Relaxed point defects in NaSbO3 (R-3)

Each is one defect in a periodic cell, named by the atoms that it adds and removes. Nearby atoms may have rearranged, and its site needn't be the most stable one. Unless it was free, the lattice is the bulk crystal's, which may come from another functional.

One interstitial O atom (Na12O37Sb12, charge -2), loosely relaxed in r2SCAN:
61
Lattice="-2.6566 -7.669 5.3024 -7.9698 1.5338 5.3024 -7.9698 -1.5338 -5.3024" pbc="T T T"
Na -8.083 -1.643 -3.139
O -6.386 -1.772 -1.165
O -9.055 -6.298 -1.112
O -11.341 -4.644 -1.117
O -8.996 -2.859 -1.141
O -11.682 -1.684 -1.099
Sb -10.684 -3.07 -0.093
Sb -5.313 -3.091 -0.111
Sb -10.684 -6.136 0.078
Sb -7.996 -1.606 0.054
Sb -13.329 -1.508 0.096
Sb -2.68 -1.505 0.173
O -6.948 -2.975 1.02
O -9.607 -7.452 1.127
O -7.009 -6.381 1.122
O -12.351 -6.344 1.114
O -10.036 -4.562 1.104
O -4.705 -4.581 1.12
O -12.246 -2.832 1.131
O -14.976 -1.789 1.111
O -9.668 -1.819 1.108
O -4.412 -1.783 1.133
O -7.374 -0.092 1.112
O -12.68 0.076 1.13
O -2.149 0.148 1.17
O -1.504 -2.47 1.365
Na -13.229 -4.557 2.238
Na -7.96 -4.643 2.176
Na -5.364 0.111 2.202
Na -10.677 -0.07 2.278
Na -15.911 -3.076 3.026
Na -13.293 -7.619 3.067
Na -8.007 -7.635 3.118
Na -5.567 -3.032 3.127
Na -10.412 -3.106 3.262
O -7.891 -3.046 3.737
O -9.05 -5.806 4.128
O -6.404 -4.942 4.072
O -6.31 -1.116 4.144
O -5.979 -7.757 4.216
O -16.585 -7.653 4.193
O -11.266 -7.749 4.177
O -14.294 -5.877 4.183
O -3.655 -5.93 4.221
O -11.707 -4.88 4.207
O -13.887 -3.147 4.159
O -11.603 -1.283 4.213
O -9.105 -0.229 4.193
Sb -15.972 -6.108 5.219
Sb -5.406 -6.107 5.209
Sb -8.052 -1.62 5.164
Sb -10.632 -6.199 5.271
Sb -8.093 -4.457 5.314
Sb -13.285 -4.629 5.402
O -9.556 -3.048 5.386
O -12.288 -6.005 6.435
O -6.998 -5.836 6.371
O -7.19 -2.996 6.37
O -9.593 -5.209 6.601
Na -10.546 -3.045 7.403
Na -10.651 -6.184 8.431

O in place of one Sb atom (Na12O37Sb11, charge +4, atomic moments summing to 0.9 μB), loosely relaxed in r2SCAN:
60
Lattice="-2.6566 -7.669 5.3024 -7.9698 1.5338 5.3024 -7.9698 -1.5338 -5.3024" pbc="T T T"
Na -8.059 -1.589 -3.234
O -6.28 -1.508 -1.318
O -9.096 -6.363 -1.092
O -11.303 -4.719 -1.105
O -11.606 -1.768 -1.058
O -7.207 -0.528 -1.071
O -8.872 -2.999 -0.937
Sb -5.294 -3.089 -0.078
Sb -10.774 -3.205 -0.044
Sb -10.67 -6.219 0.148
Sb -13.273 -1.493 0.132
Sb -2.69 -1.522 0.114
O -8.277 -2.258 0.197
O -7.291 -0.06 0.219
O -7.221 -3.04 0.901
O -7.047 -6.352 1.118
O -9.362 -2.006 1.064
O -4.482 -1.791 1.12
O -14.95 -1.739 1.147
O -12.623 0.093 1.112
O -9.579 -7.503 1.173
O -12.344 -6.437 1.191
O -10.101 -4.604 1.175
O -4.815 -4.552 1.16
O -12.178 -2.76 1.245
O -2.163 0.032 1.2
Na -13.247 -4.558 2.201
Na -8.091 -4.626 2.28
Na -2.712 -4.516 2.31
Na -5.275 -0.011 2.282
Na -10.635 0.092 2.262
Na -13.545 -7.627 3.025
Na -7.807 -7.403 2.967
Na -15.923 -3.24 3.038
Na -10.59 -2.97 3.112
Na -5.342 -3.081 3.177
O -9.004 -5.68 4.149
O -11.769 -4.618 4.136
O -16.501 -7.724 4.154
O -5.972 -7.725 4.206
O -3.686 -5.914 4.226
O -14.304 -5.811 4.15
O -6.382 -4.819 4.176
O -13.961 -3.016 4.155
O -8.583 -3.05 4.23
O -11.654 -1.254 4.179
O -6.261 -1.244 4.21
O -9.061 -0.17 4.189
Sb -5.358 -6.153 5.243
Sb -15.981 -6.135 5.207
Sb -10.598 -5.678 5.215
Sb -7.965 -1.453 5.23
Sb -13.412 -4.561 5.369
Sb -7.873 -4.483 5.432
O -12.181 -5.95 6.303
O -6.984 -5.921 6.424
O -9.581 -4.772 6.544
O -7.298 -2.932 6.453
O -9.593 -1.29 6.451
Na -10.611 -6.054 8.55

O in place of one Sb atom (Na12O37Sb11, charge -6, atomic moments summing to 0.9 μB), loosely relaxed in r2SCAN:
60
Lattice="-2.6566 -7.669 5.3024 -7.9698 1.5338 5.3024 -7.9698 -1.5338 -5.3024" pbc="T T T"
Na -7.848 -1.368 -2.677
Na -8.011 -4.486 -2.053
O -9.318 -2.713 -1.799
O -6.042 -1.725 -1.396
O -9.071 -6.511 -1.294
O -11.73 -1.65 -1.154
O -11.376 -4.591 -0.961
Sb -10.382 -2.909 -0.275
Sb -5.404 -2.885 -0.071
Sb -13.222 -1.522 0.118
Sb -2.595 -1.511 0.086
Sb -10.556 -6.001 0.182
O -9.145 -4.475 0.185
O -1.921 0.097 1.025
O -9.522 -7.478 1.057
O -12.353 -6.408 1.098
O -7.011 -6.318 1.074
O -4.589 -4.481 1.12
O -12.283 -2.881 1.082
O -14.953 -1.718 1.106
O -12.559 0.111 1.068
O -9.778 -1.958 1.225
O -4.203 -1.66 1.159
O -6.66 -2.79 1.315
O -7.374 0.371 1.337
O -10.447 -4.931 1.841
Na -8.14 -4.161 2.103
Na -10.368 -0.067 2.118
Na -5.454 -0.102 2.183
Na -13.105 -4.618 2.254
Na -2.644 -4.507 2.272
Na -13.236 -7.743 3.014
Na -7.904 -7.546 3.023
Na -10.72 -3.007 3.036
Na -5.284 -3.076 3.062
O -11.321 -7.417 3.952
O -5.871 -7.681 4.127
O -14.221 -5.825 4.148
O -16.557 -7.723 4.196
O -8.887 -5.872 4.228
O -3.609 -5.775 4.165
O -6.365 -4.774 4.174
O -13.904 -3.058 4.207
O -8.551 -3.058 4.169
O -6.261 -1.266 4.178
O -8.951 -0.147 4.183
O -11.64 -4.671 4.287
O -11.502 -1.3 4.281
Sb -15.906 -6.105 5.147
Sb -10.649 -6.231 5.224
Sb -5.274 -6.098 5.169
Sb -7.91 -1.502 5.212
Sb -7.986 -4.584 5.395
Sb -13.237 -4.485 5.421
O -6.906 -5.944 6.4
O -9.659 -4.638 6.368
O -7.245 -3.005 6.392
O -9.501 -1.342 6.395
O -12.302 -5.842 6.471
Na -10.561 -5.967 8.36
